Relaxed surfaces of AuZr3Hf3Cu2 (I4mm)

Miller indices refer to the conventional cell with roughly a = 3.2 Å, c = 34.1 Å. A slab's termination, or an adsorbate's site, needn't be the most stable one. Unless it was free, the lattice is the bulk crystal's, which may come from another functional.

A (001) slab (2 Au, 4 Cu, 6 Hf and 6 Zr atoms), relaxed in r2SCAN with the first 8 atoms held:
18
Lattice="4.5343 0 0 0 4.5343 0 0 0 32.0783" pbc="T T F"
Cu 2.267 0 13.248
Cu 0 2.267 13.248
Hf 0 0 14.946
Hf 2.267 2.267 14.946
Zr 2.267 0 17.061
Zr 0 2.267 17.061
Cu 0 0 18.885
Cu 2.267 2.267 18.885
Au 0 0 7.694
Zr 2.267 0 9.477
Zr 0 2.267 9.476
Hf 2.267 2.267 11.528
Hf 0 0 11.599
Hf 2.267 0 20.538
Hf 0 2.267 20.469
Zr 0 0 22.591
Zr 2.267 2.267 22.59
Au 0 2.267 24.377

A (001) slab (1 Au, 2 Cu, 3 Hf and 3 Zr atoms), relaxed in r2SCAN with the first 3 atoms held:
9
Lattice="3.2062 0 0 0 3.2062 0 0 0 30.1307" pbc="T T F"
Hf 1.603 1.603 12.998
Zr 0 0 15.113
Cu 1.603 1.603 16.938
Zr 0 0 7.601
Hf 1.603 1.603 9.629
Cu 0 0 11.299
Hf 0 0 18.566
Zr 1.603 1.603 20.696
Au 0 0 22.489

A (110) slab (5 Au, 10 Cu, 15 Hf and 15 Zr atoms), relaxed in r2SCAN:
45
Lattice="4.5343 0 0 -2.2671 17.0783 0 0 0 24.0685" pbc="T T F"
Zr 2.267 1.922 7.483
Zr 0 15.16 7.469
Hf 0 4.166 7.615
Zr 2.267 9.613 7.635
Hf 2.267 12.922 7.588
Au -2.267 17.076 7.564
Cu 2.267 5.757 7.691
Hf 0 7.379 7.689
Cu 0 11.369 7.696
Zr 0 1.939 9.706
Zr 2.267 15.128 9.704
Au 0 17.066 9.666
Hf 2.267 4.031 9.77
Cu 0 5.705 9.824
Hf 2.267 7.458 9.812
Zr 0 9.59 9.807
Cu 2.267 11.418 9.77
Hf 0 13.052 9.755
Au 0 0.002 12.034
Zr 2.267 1.897 12.034
Hf 0 4.005 12.034
Cu 2.267 5.691 12.034
Hf 0 7.437 12.034
Zr 2.267 9.598 12.034
Cu 0 11.46 12.034
Hf 2.267 13.058 12.034
Zr 0 15.162 12.034
Cu 0 5.705 14.245
Hf 2.267 4.031 14.299
Hf 2.267 7.458 14.256
Zr 0 9.59 14.262
Cu 2.267 11.418 14.298
Hf 0 13.052 14.314
Zr 0 1.939 14.362
Zr 2.267 15.128 14.365
Au 0 17.066 14.402
Cu 2.267 5.757 16.378
Hf 0 7.379 16.379
Zr 2.267 9.613 16.433
Cu 0 11.369 16.373
Hf 0 4.166 16.454
Hf 2.267 12.922 16.481
Au -2.267 17.076 16.504
Zr 2.267 1.922 16.585
Zr 0 15.16 16.599

A (109) slab (5 Au, 10 Cu, 15 Hf and 15 Zr atoms), relaxed in r2SCAN with the first 9 atoms held:
45
Lattice="3.2062 0 0 -1.6031 22.3569 0 0 0 25.1517" pbc="T T F"
Hf 0 18.842 12.398
Hf 1.603 11.494 12.486
Zr 1.603 21.494 12.54
Au 1.603 1.668 12.579
Zr 0 4.19 12.612
Cu 0 9.163 12.615
Zr 0 14.144 12.626
Cu 1.603 16.572 12.579
Hf 1.603 6.842 12.753
Hf 1.603 0.727 7.595
Zr 0 3.408 7.589
Zr 0 8.406 7.733
Hf 1.603 15.653 7.683
Au 1.603 5.92 7.78
Zr 0 18.323 7.763
Cu 1.603 20.768 7.821
Hf 1.603 11.025 7.874
Cu 0 13.354 7.928
Au 1.603 3.641 9.993
Hf 0 20.904 9.962
Zr 0 1.205 10.121
Cu 0 11.167 10.102
Hf 1.603 13.549 10.075
Cu 1.603 18.605 10.072
Zr 0 6.229 10.179
Zr 0 16.203 10.202
Hf 1.603 8.88 10.3
Hf 1.603 9.444 14.928
Hf 0 16.792 14.856
Zr 0 2.124 15.035
Zr 0 12.091 15.032
Zr 1.603 19.447 14.975
Cu 0 7.134 15.125
Cu 1.603 14.541 15.114
Hf 1.603 4.781 15.18
Au 0 22.039 15.155
Cu 1.603 12.357 17.226
Cu 0 4.944 17.321
Hf 1.603 7.316 17.344
Hf 0 14.658 17.307
Zr 1.603 17.28 17.422
Au 0 19.771 17.377
Zr 0 9.97 17.461
Hf 1.603 2.614 17.557
Zr 1.603 22.283 17.563

A (107) slab (4 Au, 8 Cu, 12 Hf and 12 Zr atoms), relaxed in r2SCAN with the first 15 atoms held:
36
Lattice="3.2062 0 0 -1.6031 20.4351 0 0 0 25.3105" pbc="T T F"
Hf 1.603 15.031 10.595
Zr 0 12.382 10.772
Au 1.603 9.874 11.042
Zr 0 7.356 11.306
Hf 1.603 4.707 11.484
Cu 0 2.475 11.935
Zr 1.603 0.07 12.273
Hf 1.603 17.857 12.451
Cu 0 15.558 12.859
Hf 1.603 13.271 13.274
Zr 0 10.621 13.452
Au 1.603 8.113 13.722
Zr 0 5.595 13.986
Hf 1.603 2.946 14.163
Cu 0 0.714 14.615
Cu 0 19.313 7.735
Hf 1.603 16.928 8.024
Zr 0 14.308 8.101
Au 1.603 11.806 8.444
Zr 0 9.251 8.641
Hf 1.603 6.557 8.863
Cu 0 4.272 9.383
Zr 1.603 1.837 9.588
Hf 1.603 19.612 9.818
Cu 0 17.226 10.258
Zr 0 18.748 14.907
Hf 1.603 16.116 15.104
Cu 0 13.734 15.547
Hf 1.603 11.466 15.923
Zr 0 8.755 16.127
Au 1.603 6.23 16.32
Zr 0 3.747 16.653
Hf 1.603 1.129 16.803
Cu 1.603 19.273 17.051
Hf 1.603 14.362 17.629
Zr 0 16.945 17.567
